Relaxed structures from a DFT study of these cases:
- a 2-atom Mo cluster on Cu(100)
- a single Mo adatom on Cu(100)
- a 3-atom Mo cluster on Cu(100)
- a 4-atom Mo cluster on Cu(100)
- a 5-atom Mo cluster on Cu(100)
- a 6-atom Mo cluster on Cu(100)

They can include metastable forms and reference structures, such as a clean host or a free molecule. Learned potentials proposed many of the starting structures, and made any amorphous part.

A slab (Cu80Mo, net moment 4.5 μB), relaxed in r2SCAN+rVV10 with the first 32 atoms held:
81
Lattice="10.0709 0 0 0 10.0709 0 0 0 25.6" pbc="T T F"
Cu 0 0 2
Cu 2.518 0 2
Cu 5.035 0 2
Cu 7.553 0 2
Cu 0 2.518 2
Cu 2.518 2.518 2
Cu 5.035 2.518 2
Cu 7.553 2.518 2
Cu 0 5.035 2
Cu 2.518 5.035 2
Cu 5.035 5.035 2
Cu 7.553 5.035 2
Cu 0 7.553 2
Cu 2.518 7.553 2
Cu 5.035 7.553 2
Cu 7.553 7.553 2
Cu 1.259 1.259 3.78
Cu 3.777 1.259 3.78
Cu 6.294 1.259 3.78
Cu 8.812 1.259 3.78
Cu 1.259 3.777 3.78
Cu 3.777 3.777 3.78
Cu 6.294 3.777 3.78
Cu 8.812 3.777 3.78
Cu 1.259 6.294 3.78
Cu 3.777 6.294 3.78
Cu 6.294 6.294 3.78
Cu 8.812 6.294 3.78
Cu 1.259 8.812 3.78
Cu 3.777 8.812 3.78
Cu 6.294 8.812 3.78
Cu 8.812 8.812 3.78
Cu 0.001 0.001 5.566
Cu 2.517 0.001 5.566
Cu 5.035 0.002 5.565
Cu 7.554 0.002 5.564
Cu 0.001 2.517 5.566
Cu 2.517 2.517 5.566
Cu 5.035 2.516 5.565
Cu 7.554 2.516 5.564
Cu 0.002 5.035 5.565
Cu 2.516 5.035 5.565
Cu 5.034 5.034 5.57
Cu 7.554 5.034 5.569
Cu 0.002 7.554 5.564
Cu 2.516 7.554 5.564
Cu 5.034 7.554 5.569
Cu 7.554 7.554 5.569
Cu 8.813 6.294 7.35
Cu 6.294 8.813 7.35
Cu 1.259 1.259 7.358
Cu 3.779 1.259 7.359
Cu 6.294 1.259 7.358
Cu 8.81 1.259 7.359
Cu 1.259 3.779 7.359
Cu 3.775 3.775 7.352
Cu 6.294 3.776 7.35
Cu 8.813 3.775 7.352
Cu 1.259 6.294 7.358
Cu 3.776 6.294 7.35
Cu 6.294 6.294 7.351
Cu 1.259 8.81 7.359
Cu 3.775 8.813 7.352
Cu 8.813 8.813 7.352
Cu 5.036 0.002 9.091
Cu 7.553 0.002 9.091
Cu 2.519 2.519 9.087
Cu 5.036 2.516 9.091
Cu 7.553 2.516 9.091
Cu 10.069 2.519 9.087
Cu 0.002 5.036 9.091
Cu 2.516 5.036 9.091
Cu 5.012 5.012 9.104
Cu 7.577 5.012 9.104
Cu 0.002 7.553 9.091
Cu 2.516 7.553 9.091
Cu 5.012 7.577 9.104
Cu 7.577 7.577 9.104
Cu 2.519 10.069 9.087
Cu 10.069 10.069 9.086
Mo 6.294 6.295 10.965

A slab (Cu80Mo, net moment 4.5 μB), relaxed in r2SCAN+rVV10 with the first 32 atoms held:
81
Lattice="10.0709 0 0 0 10.0709 0 0 0 25.6" pbc="T T F"
Cu 0 0 2
Cu 2.518 0 2
Cu 5.035 0 2
Cu 7.553 0 2
Cu 0 2.518 2
Cu 2.518 2.518 2
Cu 5.035 2.518 2
Cu 7.553 2.518 2
Cu 0 5.035 2
Cu 2.518 5.035 2
Cu 5.035 5.035 2
Cu 7.553 5.035 2
Cu 0 7.553 2
Cu 2.518 7.553 2
Cu 5.035 7.553 2
Cu 7.553 7.553 2
Cu 1.259 1.259 3.78
Cu 3.777 1.259 3.78
Cu 6.294 1.259 3.78
Cu 8.812 1.259 3.78
Cu 1.259 3.777 3.78
Cu 3.777 3.777 3.78
Cu 6.294 3.777 3.78
Cu 8.812 3.777 3.78
Cu 1.259 6.294 3.78
Cu 3.777 6.294 3.78
Cu 6.294 6.294 3.78
Cu 8.812 6.294 3.78
Cu 1.259 8.812 3.78
Cu 3.777 8.812 3.78
Cu 6.294 8.812 3.78
Cu 8.812 8.812 3.78
Cu 2.518 0.002 5.563
Cu 5.037 0.002 5.564
Cu 7.554 0 5.566
Cu 10.07 0.001 5.565
Cu 2.518 2.516 5.563
Cu 5.037 2.516 5.564
Cu 7.554 2.518 5.566
Cu 10.07 2.517 5.565
Cu 2.517 5.034 5.567
Cu 5.038 5.034 5.568
Cu 7.555 5.035 5.565
Cu 10.068 5.035 5.564
Cu 2.517 7.555 5.567
Cu 5.038 7.554 5.568
Cu 7.555 7.553 5.564
Cu 10.068 7.554 5.563
Cu 1.257 3.774 7.348
Cu 3.778 3.776 7.348
Cu 1.257 6.294 7.345
Cu 3.777 6.295 7.347
Cu 1.257 8.814 7.348
Cu 3.778 8.813 7.347
Cu 1.261 1.259 7.356
Cu 3.778 1.259 7.355
Cu 6.294 1.259 7.357
Cu 8.812 1.259 7.356
Cu 6.295 3.777 7.353
Cu 8.812 3.779 7.358
Cu 6.294 6.294 7.351
Cu 8.812 6.294 7.359
Cu 6.295 8.812 7.353
Cu 8.813 8.809 7.358
Cu 2.519 0.003 9.086
Cu 5.037 0.002 9.087
Cu 0.002 2.519 9.084
Cu 2.519 2.515 9.085
Cu 5.037 2.516 9.087
Cu 7.553 2.519 9.084
Cu 0.002 5.036 9.091
Cu 2.493 5.011 9.097
Cu 5.054 5.015 9.109
Cu 7.556 5.035 9.088
Cu 0.003 7.551 9.092
Cu 2.493 7.577 9.098
Cu 5.054 7.574 9.109
Cu 7.557 7.553 9.088
Cu 0.003 10.069 9.084
Cu 7.553 10.07 9.084
Mo 3.747 6.293 10.967

A slab (Cu80Mo, net moment 4.4 μB), relaxed in RPBE with the first 32 atoms held:
81
Lattice="10.3891 0 0 0 10.3891 0 0 0 26.409" pbc="T T F"
Cu 0 0 2.063
Cu 2.598 0 2.063
Cu 5.194 0 2.063
Cu 7.792 0 2.063
Cu 0 2.598 2.063
Cu 2.598 2.598 2.063
Cu 5.194 2.598 2.063
Cu 7.792 2.598 2.063
Cu 0 5.194 2.063
Cu 2.598 5.194 2.063
Cu 5.194 5.194 2.063
Cu 7.792 5.194 2.063
Cu 0 7.792 2.063
Cu 2.598 7.792 2.063
Cu 5.194 7.792 2.063
Cu 7.792 7.792 2.063
Cu 1.299 1.299 3.9
Cu 3.896 1.299 3.9
Cu 6.493 1.299 3.9
Cu 9.091 1.299 3.9
Cu 1.299 3.896 3.9
Cu 3.896 3.896 3.9
Cu 6.493 3.896 3.9
Cu 9.091 3.896 3.9
Cu 1.299 6.493 3.9
Cu 3.896 6.493 3.9
Cu 6.493 6.493 3.9
Cu 9.091 6.493 3.9
Cu 1.299 9.091 3.9
Cu 3.896 9.091 3.9
Cu 6.493 9.091 3.9
Cu 9.091 9.091 3.9
Cu 0 0 5.737
Cu 2.597 0 5.737
Cu 5.194 0.002 5.736
Cu 7.792 0.002 5.735
Cu 0 2.597 5.737
Cu 2.597 2.597 5.737
Cu 5.194 2.595 5.736
Cu 7.792 2.595 5.736
Cu 0.002 5.194 5.736
Cu 2.595 5.194 5.736
Cu 5.193 5.193 5.741
Cu 7.794 5.193 5.741
Cu 0.002 7.792 5.736
Cu 2.595 7.792 5.736
Cu 5.193 7.794 5.741
Cu 7.794 7.794 5.741
Cu 1.299 1.299 7.58
Cu 3.898 1.299 7.58
Cu 6.493 1.299 7.58
Cu 9.089 1.299 7.58
Cu 1.299 3.898 7.58
Cu 3.897 3.897 7.578
Cu 6.493 3.897 7.575
Cu 9.089 3.897 7.578
Cu 1.299 6.493 7.58
Cu 3.897 6.493 7.575
Cu 6.493 6.493 7.573
Cu 9.089 6.493 7.575
Cu 1.299 9.089 7.58
Cu 3.897 9.089 7.578
Cu 6.493 9.089 7.575
Cu 9.089 9.089 7.578
Cu 5.194 0.003 9.357
Cu 7.792 0.003 9.357
Cu 2.599 2.599 9.354
Cu 5.194 2.595 9.357
Cu 7.792 2.595 9.357
Cu 10.388 2.599 9.354
Cu 0.003 5.194 9.357
Cu 2.595 5.194 9.357
Cu 5.173 5.173 9.39
Cu 7.813 5.173 9.39
Cu 0.003 7.792 9.357
Cu 2.595 7.792 9.357
Cu 5.173 7.813 9.39
Cu 7.813 7.814 9.39
Cu 2.599 10.388 9.354
Cu 10.388 10.388 9.353
Mo 6.493 6.493 11.234

A slab (Cu80Mo, net moment 3.9 μB), relaxed in PBEsol with the first 32 atoms held:
81
Lattice="10.08 0 0 0 10.08 0 0 0 25.623" pbc="T T F"
Cu 0 0 2.002
Cu 2.52 0 2.002
Cu 5.04 0 2.002
Cu 7.56 0 2.002
Cu 0 2.52 2.002
Cu 2.52 2.52 2.002
Cu 5.04 2.52 2.002
Cu 7.56 2.52 2.002
Cu 0 5.04 2.002
Cu 2.52 5.04 2.002
Cu 5.04 5.04 2.002
Cu 7.56 5.04 2.002
Cu 0 7.56 2.002
Cu 2.52 7.56 2.002
Cu 5.04 7.56 2.002
Cu 7.56 7.56 2.002
Cu 1.26 1.26 3.783
Cu 3.78 1.26 3.783
Cu 6.3 1.26 3.783
Cu 8.82 1.26 3.783
Cu 1.26 3.78 3.783
Cu 3.78 3.78 3.783
Cu 6.3 3.78 3.783
Cu 8.82 3.78 3.783
Cu 1.26 6.3 3.783
Cu 3.78 6.3 3.783
Cu 6.3 6.3 3.783
Cu 8.82 6.3 3.783
Cu 1.26 8.82 3.783
Cu 3.78 8.82 3.783
Cu 6.3 8.82 3.783
Cu 8.82 8.82 3.783
Cu 0.002 0.002 5.566
Cu 2.518 0.002 5.566
Cu 5.04 0.002 5.566
Cu 7.56 0.002 5.566
Cu 0.002 2.518 5.566
Cu 2.518 2.518 5.566
Cu 5.04 2.518 5.566
Cu 7.56 2.518 5.566
Cu 0.002 5.04 5.566
Cu 2.518 5.04 5.566
Cu 5.04 5.04 5.573
Cu 7.56 5.04 5.573
Cu 0.002 7.56 5.566
Cu 2.518 7.56 5.566
Cu 5.04 7.56 5.573
Cu 7.56 7.56 5.573
Cu 3.777 3.777 7.349
Cu 8.823 3.777 7.349
Cu 3.777 8.823 7.349
Cu 8.823 8.823 7.349
Cu 1.26 1.26 7.358
Cu 3.782 1.26 7.358
Cu 6.3 1.26 7.359
Cu 8.818 1.26 7.358
Cu 1.26 3.782 7.358
Cu 6.3 3.78 7.352
Cu 1.26 6.3 7.359
Cu 3.78 6.3 7.352
Cu 6.3 6.3 7.364
Cu 8.82 6.3 7.352
Cu 1.26 8.818 7.358
Cu 6.3 8.82 7.352
Cu 5.039 0.003 9.087
Cu 7.561 0.003 9.087
Cu 2.522 2.522 9.082
Cu 5.039 2.517 9.087
Cu 7.561 2.517 9.087
Cu 10.078 2.522 9.082
Cu 0.003 5.039 9.087
Cu 2.517 5.039 9.087
Cu 5.006 5.006 9.114
Cu 7.594 5.006 9.114
Cu 0.003 7.561 9.087
Cu 2.517 7.561 9.087
Cu 5.006 7.594 9.114
Cu 7.594 7.594 9.114
Cu 2.522 10.078 9.082
Cu 10.078 10.078 9.082
Mo 6.3 6.3 10.827

A slab (Cu80Mo2), relaxed in r2SCAN+rVV10 with the first 32 atoms held:
82
Lattice="10.0709 0 0 0 10.0709 0 0 0 25.6" pbc="T T F"
Cu 0 0 2
Cu 2.518 0 2
Cu 5.035 0 2
Cu 7.553 0 2
Cu 0 2.518 2
Cu 2.518 2.518 2
Cu 5.035 2.518 2
Cu 7.553 2.518 2
Cu 0 5.035 2
Cu 2.518 5.035 2
Cu 5.035 5.035 2
Cu 7.553 5.035 2
Cu 0 7.553 2
Cu 2.518 7.553 2
Cu 5.035 7.553 2
Cu 7.553 7.553 2
Cu 1.259 1.259 3.78
Cu 3.777 1.259 3.78
Cu 6.294 1.259 3.78
Cu 8.812 1.259 3.78
Cu 1.259 3.777 3.78
Cu 3.777 3.777 3.78
Cu 6.294 3.777 3.78
Cu 8.812 3.777 3.78
Cu 1.259 6.294 3.78
Cu 3.777 6.294 3.78
Cu 6.294 6.294 3.78
Cu 8.812 6.294 3.78
Cu 1.259 8.812 3.78
Cu 3.777 8.812 3.78
Cu 6.294 8.812 3.78
Cu 8.812 8.812 3.78
Cu 0 0.001 5.564
Cu 2.512 0 5.557
Cu 5.035 0.003 5.553
Cu 7.559 0 5.557
Cu 0 2.517 5.564
Cu 2.512 2.518 5.557
Cu 5.035 2.515 5.553
Cu 7.559 2.518 5.557
Cu 0 5.035 5.561
Cu 2.514 5.039 5.563
Cu 5.035 5.038 5.569
Cu 7.557 5.039 5.563
Cu 2.514 7.55 5.563
Cu 7.557 7.55 5.563
Cu 0 7.553 5.561
Cu 5.035 7.55 5.568
Cu 3.769 1.259 7.334
Cu 6.302 1.259 7.334
Cu 3.768 3.772 7.327
Cu 6.303 3.772 7.327
Cu 3.769 8.817 7.327
Cu 6.303 8.817 7.327
Cu 1.261 1.259 7.351
Cu 8.81 1.259 7.351
Cu 1.26 3.782 7.35
Cu 8.811 3.782 7.35
Cu 1.262 6.294 7.352
Cu 3.782 6.294 7.361
Cu 6.289 6.294 7.361
Cu 8.809 6.294 7.352
Cu 1.26 8.806 7.35
Cu 8.811 8.807 7.35
Cu 5.035 0.044 9.063
Cu 0 2.523 9.071
Cu 2.521 2.521 9.073
Cu 5.035 2.474 9.063
Cu 7.55 2.521 9.073
Cu 5.035 4.891 9.082
Cu 0 5.036 9.082
Cu 2.501 5.027 9.12
Cu 7.571 5.027 9.12
Cu 0 7.552 9.082
Cu 2.501 7.561 9.12
Cu 7.571 7.561 9.12
Cu 5.035 7.698 9.082
Cu 0 10.066 9.071
Cu 2.521 10.068 9.073
Cu 7.55 10.068 9.073
Mo 4.008 6.294 10.965
Mo 6.064 6.294 10.965

A slab (Cu80Mo2), relaxed in RPBE with the first 32 atoms held:
82
Lattice="10.3891 0 0 0 10.3891 0 0 0 26.409" pbc="T T F"
Cu 0 0 2.063
Cu 2.598 0 2.063
Cu 5.194 0 2.063
Cu 7.792 0 2.063
Cu 0 2.598 2.063
Cu 2.598 2.598 2.063
Cu 5.194 2.598 2.063
Cu 7.792 2.598 2.063
Cu 0 5.194 2.063
Cu 2.598 5.194 2.063
Cu 5.194 5.194 2.063
Cu 7.792 5.194 2.063
Cu 0 7.792 2.063
Cu 2.598 7.792 2.063
Cu 5.194 7.792 2.063
Cu 7.792 7.792 2.063
Cu 1.299 1.299 3.9
Cu 3.896 1.299 3.9
Cu 6.493 1.299 3.9
Cu 9.091 1.299 3.9
Cu 1.299 3.896 3.9
Cu 3.896 3.896 3.9
Cu 6.493 3.896 3.9
Cu 9.091 3.896 3.9
Cu 1.299 6.493 3.9
Cu 3.896 6.493 3.9
Cu 6.493 6.493 3.9
Cu 9.091 6.493 3.9
Cu 1.299 9.091 3.9
Cu 3.896 9.091 3.9
Cu 6.493 9.091 3.9
Cu 9.091 9.091 3.9
Cu 5.195 0.003 5.726
Cu 0 2.599 5.744
Cu 2.591 2.6 5.734
Cu 5.195 2.595 5.727
Cu 7.798 2.6 5.734
Cu 0 5.194 5.739
Cu 2.593 5.198 5.741
Cu 5.195 5.197 5.742
Cu 7.797 5.198 5.741
Cu 0 7.793 5.739
Cu 2.593 7.789 5.741
Cu 5.195 7.79 5.742
Cu 7.797 7.789 5.741
Cu 0 10.388 5.744
Cu 2.592 10.387 5.734
Cu 7.798 10.387 5.734
Cu 1.299 1.299 7.585
Cu 3.888 1.299 7.56
Cu 6.502 1.299 7.56
Cu 9.09 1.299 7.585
Cu 1.303 3.905 7.591
Cu 3.891 3.897 7.564
Cu 6.498 3.897 7.564
Cu 9.086 3.905 7.591
Cu 1.306 6.493 7.591
Cu 3.905 6.493 7.59
Cu 6.484 6.493 7.59
Cu 9.084 6.493 7.591
Cu 1.303 9.081 7.591
Cu 3.891 9.09 7.564
Cu 6.498 9.09 7.564
Cu 9.086 9.081 7.591
Cu 5.195 0.046 9.338
Cu 5.195 2.552 9.338
Cu 0 2.601 9.357
Cu 2.605 2.6 9.355
Cu 7.785 2.6 9.355
Cu 5.195 5.044 9.388
Cu 0 5.196 9.365
Cu 2.597 5.192 9.42
Cu 7.793 5.192 9.42
Cu 0 7.791 9.365
Cu 2.597 7.795 9.42
Cu 7.793 7.795 9.42
Cu 5.195 7.943 9.388
Cu 0 10.386 9.357
Cu 2.605 10.387 9.355
Cu 7.785 10.387 9.355
Mo 4.173 6.494 11.287
Mo 6.217 6.494 11.287

A slab (Cu80Mo2), relaxed in PBEsol with the first 32 atoms held:
82
Lattice="10.08 0 0 0 10.08 0 0 0 25.623" pbc="T T F"
Cu 0 0 2.002
Cu 2.52 0 2.002
Cu 5.04 0 2.002
Cu 7.56 0 2.002
Cu 0 2.52 2.002
Cu 2.52 2.52 2.002
Cu 5.04 2.52 2.002
Cu 7.56 2.52 2.002
Cu 0 5.04 2.002
Cu 2.52 5.04 2.002
Cu 5.04 5.04 2.002
Cu 7.56 5.04 2.002
Cu 0 7.56 2.002
Cu 2.52 7.56 2.002
Cu 5.04 7.56 2.002
Cu 7.56 7.56 2.002
Cu 1.26 1.26 3.783
Cu 3.78 1.26 3.783
Cu 6.3 1.26 3.783
Cu 8.82 1.26 3.783
Cu 1.26 3.78 3.783
Cu 3.78 3.78 3.783
Cu 6.3 3.78 3.783
Cu 8.82 3.78 3.783
Cu 1.26 6.3 3.783
Cu 3.78 6.3 3.783
Cu 6.3 6.3 3.783
Cu 8.82 6.3 3.783
Cu 1.26 8.82 3.783
Cu 3.78 8.82 3.783
Cu 6.3 8.82 3.783
Cu 8.82 8.82 3.783
Cu 0 0 5.573
Cu 5.04 0.002 5.557
Cu 0 2.52 5.574
Cu 2.514 2.521 5.564
Cu 5.04 2.518 5.557
Cu 7.567 2.521 5.564
Cu 0 5.039 5.569
Cu 2.517 5.044 5.572
Cu 5.04 5.044 5.574
Cu 7.563 5.044 5.572
Cu 0 7.561 5.569
Cu 2.517 7.556 5.572
Cu 5.04 7.556 5.574
Cu 7.563 7.556 5.572
Cu 2.514 10.079 5.564
Cu 7.566 10.079 5.564
Cu 3.773 1.26 7.338
Cu 6.308 1.26 7.338
Cu 3.772 3.777 7.336
Cu 6.308 3.777 7.336
Cu 3.772 8.823 7.336
Cu 6.308 8.823 7.336
Cu 1.261 1.26 7.363
Cu 8.819 1.26 7.363
Cu 1.261 3.787 7.365
Cu 8.819 3.786 7.365
Cu 1.265 6.3 7.365
Cu 3.787 6.3 7.374
Cu 6.293 6.3 7.374
Cu 8.816 6.3 7.365
Cu 1.261 8.814 7.365
Cu 8.819 8.814 7.365
Cu 5.04 0.045 9.069
Cu 0 2.524 9.086
Cu 2.528 2.522 9.084
Cu 5.04 2.475 9.069
Cu 7.552 2.522 9.084
Cu 5.04 4.886 9.1
Cu 0 5.042 9.096
Cu 2.508 5.031 9.139
Cu 7.572 5.031 9.139
Cu 0 7.558 9.096
Cu 2.508 7.569 9.139
Cu 7.572 7.569 9.139
Cu 5.04 7.714 9.1
Cu 0 10.076 9.086
Cu 2.528 10.078 9.084
Cu 7.552 10.077 9.084
Mo 4.026 6.3 10.939
Mo 6.054 6.3 10.939

A slab (Cu80Mo3), relaxed in r2SCAN+rVV10 with the first 32 atoms held:
83
Lattice="10.0709 0 0 0 10.0709 0 0 0 25.6" pbc="T T F"
Cu 0 0 2
Cu 2.518 0 2
Cu 5.035 0 2
Cu 7.553 0 2
Cu 0 2.518 2
Cu 2.518 2.518 2
Cu 5.035 2.518 2
Cu 7.553 2.518 2
Cu 0 5.035 2
Cu 2.518 5.035 2
Cu 5.035 5.035 2
Cu 7.553 5.035 2
Cu 0 7.553 2
Cu 2.518 7.553 2
Cu 5.035 7.553 2
Cu 7.553 7.553 2
Cu 1.259 1.259 3.78
Cu 3.777 1.259 3.78
Cu 6.294 1.259 3.78
Cu 8.812 1.259 3.78
Cu 1.259 3.777 3.78
Cu 3.777 3.777 3.78
Cu 6.294 3.777 3.78
Cu 8.812 3.777 3.78
Cu 1.259 6.294 3.78
Cu 3.777 6.294 3.78
Cu 6.294 6.294 3.78
Cu 8.812 6.294 3.78
Cu 1.259 8.812 3.78
Cu 3.777 8.812 3.78
Cu 6.294 8.812 3.78
Cu 8.812 8.812 3.78
Cu 0.001 0.009 5.57
Cu 2.508 0.01 5.56
Cu 5.036 0.015 5.557
Cu 7.567 0.014 5.563
Cu 0 2.518 5.581
Cu 2.518 2.516 5.573
Cu 5.04 2.515 5.569
Cu 7.562 2.519 5.57
Cu 2.503 5.021 5.559
Cu 5.034 5.017 5.556
Cu 7.563 5.026 5.561
Cu 10.069 5.035 5.573
Cu 2.499 7.551 5.556
Cu 5.033 7.551 5.565
Cu 7.568 7.553 5.557
Cu 10.069 7.557 5.569
Cu 3.742 6.26 7.292
Cu 6.31 6.262 7.296
Cu 3.744 8.828 7.295
Cu 6.317 8.835 7.293
Cu 1.278 1.245 7.383
Cu 3.78 1.257 7.365
Cu 6.303 1.263 7.362
Cu 8.82 1.267 7.382
Cu 1.258 3.776 7.364
Cu 3.791 3.769 7.362
Cu 6.298 3.776 7.367
Cu 8.799 3.795 7.384
Cu 1.252 6.308 7.361
Cu 8.81 6.298 7.364
Cu 1.258 8.815 7.367
Cu 8.816 8.821 7.361
Cu 5.022 7.541 8.855
Cu 7.559 0.006 9.112
Cu 0.008 2.525 9.095
Cu 2.528 2.514 9.106
Cu 5.041 2.489 9.11
Cu 7.551 2.545 9.105
Cu 2.511 5.028 9.084
Cu 10.068 5.045 9.106
Cu 7.545 7.571 9.1
Cu 10.042 7.559 9.11
Cu 0.027 10.068 9.105
Cu 5.054 10.064 9.1
Cu 5.065 4.979 9.16
Cu 7.533 5.095 9.166
Cu 2.46 7.582 9.159
Cu 2.577 10.05 9.166
Mo 3.762 6.28 11.015
Mo 5.956 6.806 11.047
Mo 4.28 8.477 11.045

A slab (Cu80Mo3), relaxed in r2SCAN+rVV10 with the first 32 atoms held:
83
Lattice="10.0709 0 0 0 10.0709 0 0 0 25.6" pbc="T T F"
Cu 0 0 2
Cu 2.518 0 2
Cu 5.035 0 2
Cu 7.553 0 2
Cu 0 2.518 2
Cu 2.518 2.518 2
Cu 5.035 2.518 2
Cu 7.553 2.518 2
Cu 0 5.035 2
Cu 2.518 5.035 2
Cu 5.035 5.035 2
Cu 7.553 5.035 2
Cu 0 7.553 2
Cu 2.518 7.553 2
Cu 5.035 7.553 2
Cu 7.553 7.553 2
Cu 1.259 1.259 3.78
Cu 3.777 1.259 3.78
Cu 6.294 1.259 3.78
Cu 8.812 1.259 3.78
Cu 1.259 3.777 3.78
Cu 3.777 3.777 3.78
Cu 6.294 3.777 3.78
Cu 8.812 3.777 3.78
Cu 1.259 6.294 3.78
Cu 3.777 6.294 3.78
Cu 6.294 6.294 3.78
Cu 8.812 6.294 3.78
Cu 1.259 8.812 3.78
Cu 3.777 8.812 3.78
Cu 6.294 8.812 3.78
Cu 8.812 8.812 3.78
Cu 0.003 0 5.584
Cu 2.524 0 5.577
Cu 5.045 0 5.572
Cu 7.564 0 5.574
Cu -0.001 2.51 5.569
Cu 2.507 2.502 5.558
Cu 5.037 2.499 5.557
Cu 7.562 2.507 5.564
Cu 2.496 5.035 5.553
Cu 5.031 5.035 5.562
Cu 7.563 5.035 5.558
Cu 10.065 5.035 5.566
Cu -0.001 7.561 5.569
Cu 2.507 7.569 5.558
Cu 5.037 7.572 5.557
Cu 7.562 7.564 5.564
Cu 3.74 3.75 7.285
Cu 6.301 3.753 7.3
Cu 3.74 6.321 7.285
Cu 6.301 6.319 7.3
Cu 1.275 1.264 7.373
Cu 3.797 1.258 7.372
Cu 6.305 1.259 7.374
Cu 8.815 1.265 7.386
Cu 1.248 3.778 7.352
Cu 8.809 3.773 7.357
Cu 1.248 6.294 7.352
Cu 8.809 6.298 7.357
Cu 1.275 8.807 7.373
Cu 3.797 8.813 7.371
Cu 6.305 8.812 7.374
Cu 8.815 8.807 7.386
Cu 4.978 5.035 8.866
Cu 0.013 0 9.095
Cu 2.531 0 9.107
Cu 5.047 0 9.118
Cu 7.557 0 9.106
Cu 0.029 2.526 9.101
Cu 2.556 2.527 9.121
Cu 7.563 2.547 9.137
Cu 2.43 5.036 9.128
Cu 7.52 5.036 9.082
Cu 10.024 5.036 9.102
Cu 0.029 7.546 9.101
Cu 2.557 7.543 9.122
Cu 7.563 7.524 9.137
Cu 5.08 2.511 9.152
Cu 5.08 7.559 9.151
Mo 3.921 3.881 11.02
Mo 3.925 6.188 11.02
Mo 5.882 5.029 11.135

A slab (Cu80Mo3, net moment 0.3 μB), relaxed in r2SCAN+rVV10 with the first 32 atoms held:
83
Lattice="10.0709 0 0 0 10.0709 0 0 0 25.6" pbc="T T F"
Cu 0 0 2
Cu 2.518 0 2
Cu 5.035 0 2
Cu 7.553 0 2
Cu 0 2.518 2
Cu 2.518 2.518 2
Cu 5.035 2.518 2
Cu 7.553 2.518 2
Cu 0 5.035 2
Cu 2.518 5.035 2
Cu 5.035 5.035 2
Cu 7.553 5.035 2
Cu 0 7.553 2
Cu 2.518 7.553 2
Cu 5.035 7.553 2
Cu 7.553 7.553 2
Cu 1.259 1.259 3.78
Cu 3.777 1.259 3.78
Cu 6.294 1.259 3.78
Cu 8.812 1.259 3.78
Cu 1.259 3.777 3.78
Cu 3.777 3.777 3.78
Cu 6.294 3.777 3.78
Cu 8.812 3.777 3.78
Cu 1.259 6.294 3.78
Cu 3.777 6.294 3.78
Cu 6.294 6.294 3.78
Cu 8.812 6.294 3.78
Cu 1.259 8.812 3.78
Cu 3.777 8.812 3.78
Cu 6.294 8.812 3.78
Cu 8.812 8.812 3.78
Cu 2.518 0 5.564
Cu 5.035 0 5.564
Cu 7.561 0 5.562
Cu 10.064 0 5.562
Cu -0.001 2.512 5.559
Cu 2.523 2.521 5.575
Cu 5.03 2.521 5.575
Cu 7.554 2.512 5.56
Cu 0 5.036 5.558
Cu 2.522 5.036 5.572
Cu 5.031 5.036 5.572
Cu 7.553 5.036 5.558
Cu -0.001 7.559 5.559
Cu 2.523 7.551 5.575
Cu 5.03 7.551 5.575
Cu 7.554 7.559 5.56
Cu 1.256 1.25 7.347
Cu 6.298 1.25 7.347
Cu 1.248 3.768 7.335
Cu 6.304 3.768 7.335
Cu 8.812 3.773 7.343
Cu 1.248 6.303 7.335
Cu 6.304 6.303 7.335
Cu 8.812 6.299 7.343
Cu 1.256 8.822 7.347
Cu 6.298 8.821 7.347
Cu 3.777 1.262 7.355
Cu 8.812 1.263 7.363
Cu 3.777 3.794 7.39
Cu 3.777 6.277 7.39
Cu 3.777 8.81 7.355
Cu 8.812 8.808 7.363
Cu 0.003 0 9.085
Cu 2.525 0 9.1
Cu 5.029 0 9.1
Cu 7.55 0 9.085
Cu 0.002 2.524 9.088
Cu 2.486 2.48 9.107
Cu 5.067 2.48 9.109
Cu 7.551 2.524 9.089
Cu 2.359 5.036 9.11
Cu 5.192 5.036 9.112
Cu 7.596 5.035 9.082
Cu 10.027 5.036 9.082
Cu 0.003 7.547 9.088
Cu 7.551 7.547 9.089
Cu 2.487 7.591 9.107
Cu 5.067 7.591 9.108
Mo 3.777 3.871 10.919
Mo 3.777 6.201 10.919
Mo 3.819 5.036 12.83
